Relaxed surfaces of Zn2GaBO5 (Pbam)

Miller indices refer to the conventional cell with roughly a = 9.3 Å, b = 12.3 Å, c = 3.0 Å. A slab's termination, or an adsorbate's site, needn't be the most stable one. Unless it was free, the lattice is the bulk crystal's, which may come from another functional.

A (111) slab (16 B, 16 Ga, 80 O and 32 Zn atoms), relaxed in r2SCAN:
144
Lattice="9.8517 0 0 0.914 12.5231 0 0 0 25.7504" pbc="T T F"
O 1.075 8.932 6.797
O 2.318 0.252 7.436
Ga 1.579 7.353 7.431
B 1.719 10.018 7.419
O 5.307 5.943 7.618
O 0.975 11.159 7.594
O 9.964 6.391 7.829
O 2.975 9.812 7.908
Zn 8.789 7.977 8.021
O 7.977 9.657 8.049
Zn 3.265 1.722 8.083
B 6.037 6.924 8.128
O 5.553 8.216 8.327
Ga 0.767 0.262 8.447
O 9.348 3.419 8.538
O 4.247 3.176 8.592
Zn 3.92 5.077 8.555
O 7.365 6.697 8.563
Zn 9.076 11.108 8.631
O 2.681 6.761 8.713
Zn 3.937 11.312 8.692
Zn 8.11 4.921 8.772
B 0.78 3.308 8.998
O 1.355 2.052 9.089
Zn 3.749 8.383 9.247
Ga 6.491 9.626 9.196
O 8.915 0.351 9.342
O 4.197 0.217 9.375
O 1.557 4.372 9.431
Zn 8.084 2.111 9.525
O 6.886 3.682 9.692
O 7.123 11.469 9.693
B 5.503 0.135 9.766
Ga 0.848 6.118 9.771
O 9.984 8.029 9.859
O 4.744 9.934 10.143
O 2.413 12 10.104
O 6.122 1.267 10.246
Ga 5.184 3.058 10.235
B 0.782 9.149 10.344
O 9.928 10.342 10.434
O 4.475 5.046 10.587
O 9.058 5.563 10.63
O 2.096 9.043 10.697
Zn 2.582 1.026 10.822
Zn 8.026 7.239 10.789
O 7.109 8.93 10.861
B 5.168 6.149 11.059
O 4.541 7.386 11.085
Ga 10.597 12.148 11.143
O 3.62 2.551 11.355
Zn 2.626 4.307 11.369
O 8.671 2.578 11.471
Zn 7.473 4.288 11.535
O 6.455 6.064 11.508
Zn 3.114 10.577 11.497
Zn 8.044 10.596 11.496
O 1.635 6.07 11.554
O 0.738 1.272 11.884
B 9.966 2.507 11.896
Ga 5.425 9.02 11.864
Zn 2.68 7.62 12.132
Zn 7.067 1.368 12.215
O 4.157 12.123 12.248
O 8.985 12.21 12.193
O 0.813 3.616 12.329
O 5.996 3.066 12.377
O 6.167 10.819 12.529
Ga 9.886 5.483 12.562
B 5.474 12.018 12.61
O 9.014 7.336 12.68
O 1.514 11.281 12.816
O 3.768 9.199 12.935
O 5.205 0.621 13.07
B 9.659 8.461 13.141
Ga 4.333 2.474 13.188
O 8.966 9.661 13.221
O 3.555 4.34 13.421
O 8.224 4.891 13.373
Zn 7.152 6.589 13.535
O 1.124 8.356 13.502
Zn 1.687 0.337 13.619
O 6.148 8.27 13.557
B 4.253 5.449 13.854
O 3.63 6.685 13.867
Ga 9.708 11.459 13.887
O 2.732 1.887 14.196
O 7.764 1.893 14.242
Zn 6.746 3.669 14.215
O 5.549 5.378 14.279
Zn 2.167 9.903 14.254
Zn 7.089 9.883 14.254
Zn 1.741 3.649 14.381
O 0.748 5.405 14.395
Ga 4.536 8.332 14.607
O 9.678 0.57 14.665
B 9.051 1.807 14.692
Zn 1.785 6.93 14.928
O 8.024 11.549 14.89
Zn 6.194 0.717 14.961
O 5.162 2.394 15.121
O 3.185 11.437 15.054
O 9.744 2.911 15.164
O 5.205 10.137 15.317
B 4.5 11.331 15.406
Ga 9.035 4.899 15.515
O 8.097 6.69 15.504
O 2.869 8.48 15.646
O 10.39 10.545 15.608
O 5.149 12.451 15.891
Ga 3.519 1.838 15.98
B 8.716 7.821 15.985
O 7.333 4.274 16.058
O 8.01 9.01 16.057
Zn 6.135 5.845 16.225
O 2.811 3.585 16.32
O 5.304 7.605 16.409
O 10.022 7.739 16.375
Zn 1.533 12.097 16.503
Ga 8.642 10.854 16.554
O 3.012 5.905 16.662
B 3.587 4.649 16.752
O 1.687 1.195 17.038
Zn 6.11 3.035 16.978
Zn 1.345 9.168 17.058
Zn 6.057 9.371 17.119
O 6.854 1.26 17.187
Zn 0.448 2.879 17.196
O 4.871 4.537 17.213
O 9.972 4.78 17.158
Ga 3.601 7.695 17.303
O 9.58 12.263 17.424
B 8.182 1.032 17.622
Zn 1.102 6.234 17.667
O 7.156 10.822 17.701
Zn 6.344 12.503 17.729
O 2.307 10.668 17.842
O 4.255 1.565 17.922
O 8.912 2.014 18.132
O 4.307 9.32 18.156
Ga 2.788 0.604 18.32
O 2.049 7.705 18.314
B 3.562 10.462 18.331
O 4.207 11.547 18.953

A (201) slab (20 B, 20 Ga, 100 O and 40 Zn atoms), relaxed in r2SCAN with the first 68 atoms held:
180
Lattice="11.1387 0 0 0 12.1925 0 0 0 25.9715" pbc="T T F"
Ga 8.985 1.424 10.706
Ga 3.415 4.672 10.706
B 3.374 7.768 10.679
B 8.944 10.521 10.679
Zn 6.288 0 10.762
B 3.633 1.671 10.845
Zn 0.702 2.703 10.751
Zn 6.271 3.393 10.751
B 9.202 4.425 10.845
Zn 0.719 6.096 10.762
Ga 9.161 7.52 10.818
Zn 6.305 8.799 10.773
Zn 0.736 9.489 10.773
Ga 3.592 10.769 10.818
O 4.239 0.488 11.232
O 4.203 2.876 11.21
O 9.773 3.221 11.21
O 9.808 5.608 11.232
O 7.145 1.743 11.31
O 1.575 4.353 11.31
O 7.266 7.095 11.387
O 4.529 7.78 11.418
O 10.098 10.509 11.418
O 1.696 11.193 11.387
Zn 11.049 0 12.026
Zn 5.48 6.096 12.026
O 0.862 1.683 12.634
O 6.431 4.413 12.634
O 9.263 0.999 12.665
O 3.694 5.097 12.665
O 9.384 7.839 12.742
O 3.815 10.45 12.742
O 1.151 6.584 12.82
O 1.187 8.972 12.842
O 6.756 9.317 12.842
O 6.721 11.705 12.82
Ga 7.368 1.424 13.234
Ga 1.798 4.672 13.234
B 1.757 7.768 13.207
B 7.327 10.521 13.207
Zn 4.671 0 13.29
Zn 10.224 2.703 13.279
Zn 4.654 3.393 13.279
Zn 10.241 6.096 13.29
Ga 7.544 7.52 13.346
Zn 4.688 8.799 13.301
Zn 10.258 9.489 13.301
Ga 1.975 10.769 13.346
B 2.016 1.671 13.373
B 7.585 4.425 13.373
O 2.586 2.876 13.738
O 8.156 3.221 13.738
O 2.622 0.488 13.76
O 5.528 1.743 13.838
O 11.097 4.353 13.838
O 8.191 5.608 13.76
O 5.649 7.095 13.915
O 2.912 7.78 13.946
O 8.481 10.509 13.946
O 0.079 11.193 13.915
Zn 9.432 0 14.554
Zn 3.863 6.096 14.554
O 7.646 0.999 15.193
O 10.383 1.683 15.162
O 4.814 4.413 15.162
O 2.077 5.097 15.193
O 7.767 7.839 15.27
O 2.198 10.45 15.27
Zn 2.866 0.249 7.419
O 4.07 1.713 7.399
O 9.639 4.383 7.399
Zn 8.435 5.847 7.419
O 1.252 1.198 7.529
O 6.822 4.898 7.529
O 1.494 7.828 7.636
O 7.063 10.461 7.636
O 4.471 6.515 7.718
O 4.56 8.905 7.714
O 10.129 9.384 7.714
O 10.041 11.774 7.718
B 5.131 7.693 8.028
B 10.7 10.596 8.028
B 5.224 1.635 8.14
B 10.793 4.462 8.14
Ga 10.644 1.379 8.234
Zn 2.284 2.756 8.233
Zn 7.853 3.34 8.233
Ga 5.074 4.717 8.234
Zn 2.452 6.251 8.195
Zn 8.119 8.99 8.199
Zn 2.549 9.299 8.199
Zn 8.022 12.038 8.195
Ga 10.913 7.676 8.314
Ga 5.343 10.613 8.314
O 5.848 0.444 8.478
O 0.279 5.652 8.478
O 9.015 7.233 8.52
O 3.446 11.056 8.52
O 8.766 1.7 8.615
O 5.78 2.835 8.576
O 0.21 3.261 8.576
O 3.196 4.396 8.615
O 6.326 7.701 8.733
O 0.756 10.587 8.733
Zn 6.987 6.103 9.687
Zn 1.417 12.186 9.687
O 2.504 1.652 10.032
O 8.073 4.444 10.032
O 10.865 1.033 10.115
O 5.296 5.064 10.115
O 2.775 6.591 10.246
O 10.984 7.841 10.201
O 5.414 10.448 10.201
O 8.344 11.698 10.246
O 2.823 8.984 10.261
O 8.392 9.305 10.261
O 10.828 8.927 15.256
O 5.259 9.361 15.256
O 10.682 6.555 15.354
O 5.112 11.734 15.354
B 0.195 7.737 15.742
B 5.764 10.551 15.742
Ga 5.803 1.411 15.802
Ga 0.233 4.685 15.802
B 0.412 1.652 15.892
B 5.981 4.444 15.892
Zn 8.634 6.102 15.933
Ga 5.967 7.581 15.909
Ga 0.398 10.708 15.909
Zn 3.065 12.187 15.933
Zn 8.594 2.526 16.02
Zn 3.025 3.57 16.02
Zn 3.002 8.773 15.965
Zn 8.572 9.515 15.965
O 1.015 0.465 16.268
O 3.883 1.823 16.269
O 0.976 2.852 16.25
O 6.546 3.244 16.25
O 9.452 4.273 16.269
O 6.584 5.631 16.268
O 4.16 7.164 16.31
O 9.73 11.124 16.31
O 1.296 7.738 16.542
O 6.865 10.55 16.542
O 5.865 1.189 17.77
O 0.296 4.908 17.77
O 9.274 8.869 17.805
O 3.704 9.42 17.805
O 9.061 6.498 17.942
O 3.492 11.79 17.942
O 8.495 1.613 17.973
O 2.926 4.483 17.973
O 6.179 7.796 17.951
O 0.609 10.493 17.951
Ga 4.003 1.563 18.182
Ga 9.573 4.533 18.182
Zn 1.509 6.223 18.236
Ga 4.248 7.436 18.203
Ga 9.817 10.853 18.203
Zn 7.079 12.066 18.236
B 9.801 7.665 18.256
B 4.232 10.624 18.256
Zn 1.303 0.152 18.398
Zn 6.783 2.9 18.37
Zn 1.214 3.196 18.37
Zn 6.872 5.944 18.398
B 9.751 1.622 18.55
B 4.182 4.474 18.55
Zn 1.361 8.805 18.503
Zn 6.93 9.484 18.503
O 10.445 0.446 18.765
O 10.363 2.837 18.807
O 4.793 3.259 18.807
O 4.876 5.651 18.765
O 2.285 1.713 18.89
O 7.854 4.383 18.89
O 10.97 7.593 18.924
O 5.401 10.696 18.924
O 2.637 7.441 19.081
O 8.207 10.848 19.081

A (041) slab (20 B, 20 Ga, 100 O and 40 Zn atoms), relaxed in r2SCAN with the first 58 atoms held:
180
Lattice="9.3836 0 0 0 17.1095 0 0 0 24.6321" pbc="T T F"
Zn 4.712 4.657 10.42
Zn 9.363 13.212 10.42
O 1.16 0.846 10.879
O 1.473 7.288 10.905
O 3.532 9.401 10.879
O 3.219 15.843 10.905
O 6.207 3.236 11.126
O 8.367 5.341 11.093
O 7.868 11.79 11.126
O 5.708 13.896 11.093
Zn 4.692 7.636 11.247
Zn 0 16.191 11.247
O 3.675 1.376 11.4
O 1.515 3.482 11.368
O 1.017 9.931 11.4
O 3.177 12.036 11.368
O 5.852 5.871 11.615
O 7.91 7.984 11.589
O 8.223 14.426 11.615
O 6.165 16.538 11.589
Zn 0.02 2.06 12.074
Zn 4.672 10.615 12.074
Ga 2.451 0.096 12.246
B 2.192 4.34 12.213
O 3.563 4.331 12.204
Ga 2.241 8.651 12.246
O 1.129 12.886 12.204
B 2.499 12.895 12.213
Zn 0 6.583 12.316
Zn 4.692 15.138 12.316
B 6.884 0.272 12.419
O 8.254 0.281 12.428
Ga 7.142 4.516 12.386
O 5.821 8.836 12.428
B 7.191 8.827 12.419
Ga 6.933 13.071 12.386
Zn 4.712 2.552 12.558
Zn 9.363 11.107 12.558
O 1.473 5.183 13.043
O 3.532 7.295 13.017
O 3.219 13.738 13.043
O 1.16 15.85 13.017
O 8.367 3.236 13.232
O 5.708 11.791 13.232
O 6.207 1.13 13.264
O 7.868 9.685 13.264
Zn 4.692 5.531 13.385
Zn 0 14.085 13.385
O 1.515 1.376 13.506
O 1.017 7.825 13.539
O 3.177 9.931 13.506
O 3.675 16.38 13.539
O 7.91 5.878 13.728
O 6.165 14.433 13.728
O 5.852 3.766 13.754
O 8.223 12.321 13.754
Zn 4.672 8.51 14.212
Zn 0.02 17.064 14.212
O 1.058 7.62 7.045
Zn 8.173 2.852 7.105
O 5.912 9.288 7.132
O 1.224 13.792 7.117
O 3.8 16.277 7.055
O 3.557 5.3 7.231
O 8.302 1.058 7.347
O 6.263 3.44 7.354
O 7.714 11.976 7.527
O 8.2 4.724 7.584
Zn 9.256 6.418 7.765
B 1.743 8.531 7.751
O 3.124 8.535 7.802
Zn 4.381 10.058 7.787
Zn 4.793 14.901 7.775
B 2.984 17.031 7.797
O 1.628 16.87 7.917
B 6.838 4.53 7.993
O 5.766 13.303 8.017
Zn 4.141 6.902 8.135
B 7.147 13.032 8.108
Zn 0.509 15.198 8.142
Zn 4.846 2.459 8.189
Zn 9.154 11.021 8.209
Ga 2.213 12.869 8.23
Ga 2.472 4.381 8.255
Ga 7.213 0.226 8.552
O 3.535 0.987 8.615
Ga 6.793 8.772 8.557
O 1.103 9.527 8.558
O 3.426 11.48 8.609
O 1.227 2.938 8.675
Zn 0.434 1.011 8.752
O 6.296 5.176 9.024
O 8.18 7.482 8.963
O 7.891 13.887 8.96
O 5.922 16.077 8.979
O 1.326 5.584 9.238
O 3.299 14.149 9.231
O 3.671 3.438 9.397
O 1.035 11.976 9.406
O 8.559 16.428 9.4
O 6.226 1.561 9.478
O 5.634 7.662 9.495
O 7.819 10.03 9.555
Zn 4.785 12.649 9.777
Zn 0.058 4.129 9.993
Ga 2.463 2.159 10.136
O 3.448 6.297 10.07
B 2.102 6.414 10.084
Ga 2.307 10.674 10.132
O 1.206 14.897 10.102
B 2.562 14.961 10.084
Zn 4.708 0.097 10.187
O 8.297 2.476 10.188
Ga 7.076 6.546 10.238
Zn 9.348 8.723 10.174
Ga 6.99 15.011 10.216
B 6.944 2.455 10.283
O 5.775 11.009 10.251
B 7.118 10.974 10.316
B 2.252 2.157 14.349
B 2.426 10.748 14.316
O 3.605 2.136 14.444
Zn 0.016 4.515 14.445
Ga 2.298 6.711 14.417
O 1.083 10.712 14.381
Ga 2.384 15.176 14.394
Ga 7.155 2.453 14.496
O 5.898 6.825 14.53
B 7.254 6.761 14.548
Ga 6.999 11.047 14.5
Zn 4.656 12.998 14.458
B 6.794 15.307 14.548
Zn 4.749 0.483 14.639
O 8.14 15.424 14.562
Zn 0.094 9.073 14.856
O 3.127 11.692 15.078
O 0.943 14.059 15.137
O 8.363 1.174 15.235
O 1.534 3.051 15.154
O 3.867 5.294 15.232
O 5.727 9.745 15.226
O 7.991 7.573 15.401
O 6.017 16.137 15.394
O 1.604 16.546 15.608
O 1.231 5.645 15.653
O 3.2 7.834 15.672
O 3.488 14.239 15.669
Zn 5.126 3.601 15.88
O 5.919 1.674 15.957
O 8.227 3.625 16.018
O 8.118 10.242 16.024
Ga 2.521 4.386 16.08
O 5.795 12.194 16.075
Ga 2.101 12.95 16.075
Ga 7.163 0.231 16.378
Zn 0.154 2.153 16.443
Ga 6.905 8.853 16.402
Zn 4.462 10.7 16.424
Zn 5.201 6.523 16.49
B 2.455 8.689 16.524
Zn 8.833 14.819 16.497
B 2.146 0.082 16.639
O 1.074 8.419 16.615
O 6.319 4.851 16.715
B 7.676 4.69 16.835
Zn 9.073 11.663 16.845
O 7.816 13.186 16.831
Zn 0.101 6.82 16.857
B 6.434 13.19 16.881
Zn 4.564 15.304 16.867
O 3.508 16.997 17.049
O 3.022 9.745 17.105
O 1.572 1.172 17.278
O 3.61 3.554 17.286
O 8.249 16.421 17.402
Zn 3.481 1.76 17.527
O 5.916 7.929 17.515
O 1.22 12.434 17.5
O 8.491 5.445 17.577
O 5.75 14.102 17.587

A (231) slab (20 B, 20 Ga, 100 O and 40 Zn atoms), relaxed in r2SCAN with the first 83 atoms held:
180
Lattice="11.1387 0 0 4.8506 14.3587 0 0 0 26.4903" pbc="T T F"
O 5.311 0.653 10.946
Zn 7.097 1.839 10.931
O 8.882 3.024 10.916
O 4.93 7.839 10.934
Zn 9.522 9.018 10.931
O 14.114 10.196 10.928
O 4.42 5.184 10.996
O 9.99 5.477 11.178
B 14.053 14.067 11.192
Ga 8.266 14.35 11.204
O 6.145 3.589 11.303
Zn 7.922 4.796 11.294
O 5.712 10.794 11.263
O 6.426 13.76 11.549
O 7.472 9.184 11.588
Ga 12.218 10.257 11.635
Zn 2.353 5.382 11.659
O 7.049 6.492 11.692
O 2.768 1.834 11.863
B 6.866 10.393 11.884
Zn 0.719 1.171 12.004
Zn 3.144 8.35 12.004
O 9.808 0.508 12.146
B 10.56 6.307 12.124
O 10.378 10.208 12.316
Zn 3.935 11.319 12.349
Ga 5.209 6.444 12.373
O 9.955 7.517 12.42
O 11.001 2.94 12.459
O 11.715 5.907 12.745
Zn 9.505 11.905 12.714
O 11.281 13.111 12.705
Ga 9.161 2.35 12.804
B 3.374 2.634 12.817
O 7.437 11.223 12.83
O 13.006 11.516 13.012
Zn 5.48 0.503 13.077
O 7.266 1.689 13.063
O 2.804 3.849 13.143
O 3.313 6.504 13.081
Zn 7.905 7.683 13.077
O 12.497 8.861 13.074
O 8.544 13.676 13.092
O 8.373 4.142 13.325
B 12.436 12.732 13.338
O 4.529 2.254 13.45
Zn 6.305 3.461 13.441
O 4.095 9.458 13.41
Ga 6.649 13.015 13.351
O 5.855 7.849 13.734
O 4.809 12.425 13.695
Zn 11.875 4.046 13.805
O 5.432 5.157 13.838
Ga 10.601 8.922 13.782
O 1.151 0.498 14.009
B 5.25 9.058 14.03
Zn 12.666 7.015 14.151
Zn 15.091 14.194 14.151
B 8.944 4.972 14.271
O 13.042 13.532 14.292
Ga 3.592 5.109 14.52
O 8.761 8.873 14.463
Zn 13.457 9.984 14.496
O 9.384 1.605 14.606
O 8.338 6.181 14.567
O 10.098 4.572 14.892
Zn 7.888 10.57 14.86
O 9.665 11.776 14.851
Ga 7.544 1.015 14.951
B 1.757 1.299 14.963
O 5.82 9.888 14.976
O 5.649 0.354 15.209
O 12.835 5.169 15.227
Zn 6.288 6.347 15.224
O 10.88 7.526 15.221
O 11.39 10.181 15.159
O 6.928 12.341 15.239
Zn 8.713 13.527 15.224
O 1.187 2.514 15.289
O 6.756 2.807 15.472
B 10.819 11.396 15.485
Ga 5.032 11.68 15.497
O 13.617 8.123 15.556
O 8.987 13.387 6.911
O 10.753 11.806 7.442
B 10.119 12.992 7.547
O 5.881 4.732 7.586
O 2.359 4.236 7.864
Zn 4.129 4.594 7.92
Ga 15.363 12.901 7.968
O 13.593 12.892 8.109
Zn 7.619 13.82 8.08
O 9.641 1.409 8.334
O 5.307 14.297 8.309
B 6.615 5.523 8.415
Zn 7.851 0.251 8.46
O 10.696 13.97 8.486
Zn 8.556 3.166 8.749
Ga 12.171 5.075 8.729
O 6.219 6.787 8.729
B 10.87 1.144 8.821
O 10.421 4.364 8.809
Zn 10.837 10.547 8.81
O 6.923 1.936 8.864
O 11.63 6.851 8.903
O 4.415 11.292 8.855
O 7.799 4.982 8.992
O 7.286 12.167 9.115
Ga 5.131 1.359 9.168
Zn 9.513 6.17 9.203
O 3.248 0.863 9.323
O 9.043 10.558 9.562
Zn 2.423 2.659 9.739
O 4.44 3.187 9.66
O 8.695 7.783 9.689
B 8.451 11.743 9.747
Ga 13.769 11.696 9.664
O 11.513 1.832 9.814
B 12.181 7.714 9.862
O 11.611 9.004 10.011
Zn 4.692 9.526 10.094
Ga 6.92 7.616 10.21
O 12.009 11.576 10.216
Zn 5.748 12.497 10.258
O 12.551 4.233 10.415
Zn 11.053 13.25 10.496
O 8.038 0.029 10.592
Ga 10.717 3.669 10.658
B 5.006 4.009 10.661
O 13.189 7.301 10.654
O 9.028 12.64 10.671
O 14.727 12.899 10.825
O 2.912 0.942 15.577
Zn 4.705 2.126 15.587
O 14.252 11.182 15.779
Zn 10.148 2.743 15.955
O 3.771 3.795 15.998
O 4.13 6.37 16.024
Zn 11.081 5.766 16.137
Ga 8.89 7.606 16.123
Zn 13.383 12.913 16.234
O 15.493 13.477 16.212
B 3.576 7.614 16.257
B 7.296 3.699 16.384
O 7.085 7.649 16.502
O 11.382 12.148 16.523
Ga 1.995 3.634 16.568
O 6.698 4.881 16.61
Zn 11.7 8.742 16.621
O 7.7 0.219 16.818
O 8.469 3.334 17.048
Zn 6.207 9.22 16.983
Ga 10.703 14.198 17.048
O 11.374 4.004 17.243
O 4.16 8.416 17.202
O 9.756 9.067 17.19
O 7.848 10.494 17.237
B 5.009 14.267 17.162
Zn 4.919 4.735 17.347
Ga 3.45 10.128 17.336
O 8.947 13.517 17.307
O 10.715 1.146 17.446
O 9.705 6.357 17.356
O 5.142 10.911 17.368
Zn 7.285 12.325 17.407
O 5.03 1.536 17.623
Zn 3.026 0.817 17.703
B 9.095 10.144 17.758
O 6.18 13.894 17.762
O 12.877 9.83 17.944
O 2.111 2.487 18.158
Zn 9.501 4.717 18.172
Zn 11.42 10.919 18.241
Ga 11.435 2.541 18.477
B 5.667 2.353 18.622
O 9.669 10.917 18.716
Zn 8.361 2.183 18.783
O 5.267 3.624 18.807
O 6.686 1.715 19.281
O 9.929 3.127 19.349

A (311) slab (20 B, 20 Ga, 100 O and 40 Zn atoms), relaxed in r2SCAN:
180
Lattice="12.5564 0 0 -2.1515 12.8244 0 0 0 25.7818" pbc="T T F"
O 2.815 10.806 6.9
O -0.086 7.891 7.55
O 9.325 4.728 7.73
B 2.238 11.69 7.737
Zn 0.689 9.578 7.929
Zn 4.101 9.999 8.046
O 8.503 1.416 8.082
O 0.888 11.524 8.054
Zn 7.989 3.42 8.183
Ga 9.626 6.537 8.213
O 5.489 11.361 8.183
O 9.417 8.387 8.294
B -0.022 6.857 8.384
O 2.983 12.675 8.444
Ga 7.015 0.219 8.503
O 10.85 1.853 8.482
O 6.171 2.943 8.552
Zn 10.934 3.909 8.627
O 4.627 8.172 8.551
B 9.72 1.081 8.703
Zn 4.681 4.077 8.68
O 11.389 6.066 8.694
O 3.531 5.592 8.804
Zn 10.098 10.308 8.817
O 3.137 2.889 8.991
Ga 2.902 7.371 9.028
O 2.233 9.128 9.019
O 1.131 6.433 9.054
O -2.03 12.406 9.068
O 6.832 8.747 9.188
Zn 1.886 4.453 9.264
B 5.752 7.933 9.318
Zn 6.898 10.796 9.279
Ga 0.075 1.476 9.383
O 0.205 3.424 9.457
O 9.739 0.044 9.606
O -0.8 9.81 9.645
Zn -0.127 11.918 9.724
B 3.175 1.882 9.897
O 8.723 6.429 9.911
Ga 8.531 8.377 10.032
O 2.002 1.148 10.13
O 8.651 10.379 10.191
O 6.853 0.695 10.336
O 8.01 3.462 10.326
O 5.8 6.918 10.251
Ga 6.158 2.517 10.513
Zn 7.18 5.376 10.456
B -0.831 8.804 10.587
Zn 2.983 12.415 10.567
O 4.315 1.596 10.655
O 10.326 3.832 10.658
Zn 9.253 12.331 10.72
O 5.476 4.335 10.806
O 3.881 10.404 10.779
Zn 4.15 5.871 10.888
Zn 10.453 6.003 10.857
O 10.566 8.122 10.925
Ga 2.099 9.533 10.886
B 9.178 3.113 10.964
O 2.872 7.543 10.957
O 1.343 11.361 11.011
O 12.049 1.573 11.222
O 0.355 8.476 11.218
O 2.48 4.783 11.281
Zn 1.188 6.512 11.346
O 6.174 10.79 11.265
Zn 8.455 0.143 11.366
Ga -0.383 3.532 11.451
B 5.003 10.061 11.471
O -0.399 5.463 11.724
O 9.155 2.077 11.845
O -1.673 11.851 11.796
O 7.966 8.447 11.907
Zn 1.218 0.916 12.193
B 2.512 3.787 12.223
Ga 7.879 10.373 12.199
O 1.336 3.076 12.416
Zn 6.371 7.393 12.38
O 5.058 9.031 12.381
O 7.977 12.343 12.418
O 6.171 2.565 12.534
O 7.284 5.417 12.504
B -1.657 10.818 12.665
Ga 5.516 4.379 12.832
O 9.626 5.796 12.802
O 3.177 12.401 12.829
Zn 4.485 1.532 12.891
Zn 10.763 1.532 12.891
O 4.755 6.243 12.877
Zn 3.41 7.945 12.891
Zn 9.688 7.945 12.891
O 2.064 9.646 12.905
Ga 1.303 11.511 12.95
O 3.642 3.488 12.952
O 9.75 10.093 12.98
B 8.476 5.071 13.117
O 2.8 0.5 13.247
O -0.465 10.472 13.278
O 11.398 3.546 13.364
O 1.761 6.859 13.401
Zn 0.448 8.497 13.402
O 5.484 12.814 13.366
Zn 7.752 2.149 13.589
Ga 11.497 5.517 13.583
B 4.308 12.102 13.559
O 12.372 0.988 13.937
O -1.146 7.443 13.875
O 8.492 4.038 13.986
O 7.218 10.427 14.058
B 1.816 5.828 14.31
Ga 7.202 12.358 14.331
Zn 0.515 2.922 14.415
Zn 5.631 9.378 14.435
O 0.645 5.1 14.517
O 4.34 11.106 14.5
O 9.478 1.492 14.56
O 6.464 7.413 14.564
O 5.476 4.529 14.771
O 3.947 8.347 14.824
B 10.198 12.777 14.818
Ga 4.72 6.356 14.896
O 8.81 7.768 14.857
Zn 8.922 9.886 14.924
Zn 2.669 10.019 14.894
O 2.938 5.485 15.002
O 1.343 11.554 14.976
O 4.656 1.469 15.127
Zn 10.123 3.559 15.062
O 9.05 12.057 15.124
Zn 3.836 3.474 15.215
B 7.65 7.086 15.195
Ga 2.812 0.548 15.268
Zn -0.361 10.513 15.326
O 2.118 2.37 15.446
O 1.02 8.972 15.531
O -1.191 12.427 15.456
O 10.725 5.51 15.591
O 6.968 1.917 15.652
Ga 10.845 7.512 15.75
B 5.796 1.183 15.885
O 10.652 9.46 15.871
Zn 6.946 3.971 16.058
O 7.619 6.079 16.137
O 11.788 3.021 16.176
O 6.614 12.466 16.325
Ga 8.896 1.589 16.398
Zn -0.079 5.094 16.502
B 1.067 7.957 16.464
Zn 4.933 11.436 16.518
O -0.013 7.142 16.594
O 8.849 3.484 16.714
O 5.688 9.457 16.728
O 5.833 0.176 16.791
O 4.587 6.761 16.763
Ga 3.917 8.519 16.754
Zn 9.277 5.581 16.965
O 3.289 10.297 16.978
B 11.807 1.984 17.079
O 7.987 9.823 17.087
Zn 2.138 11.813 17.102
O 2.8 0.121 17.23
O 2.192 7.717 17.231
Zn 8.442 11.981 17.155
O 10.677 1.212 17.3
Ga 1.955 2.846 17.279
O 3.836 3.214 17.338
B 6.841 9.032 17.398
O 9.958 7.503 17.488
O 1.33 4.528 17.599
Ga 9.75 9.352 17.568
Zn -1.17 12.469 17.599
O 0.467 1.649 17.7
O 5.932 4.365 17.727
Zn 2.718 5.891 17.736
Zn 6.13 6.311 17.853
B 4.581 4.199 18.045
O 10.05 11.161 18.052
O 6.905 7.998 18.231
O 4.004 5.084 18.881
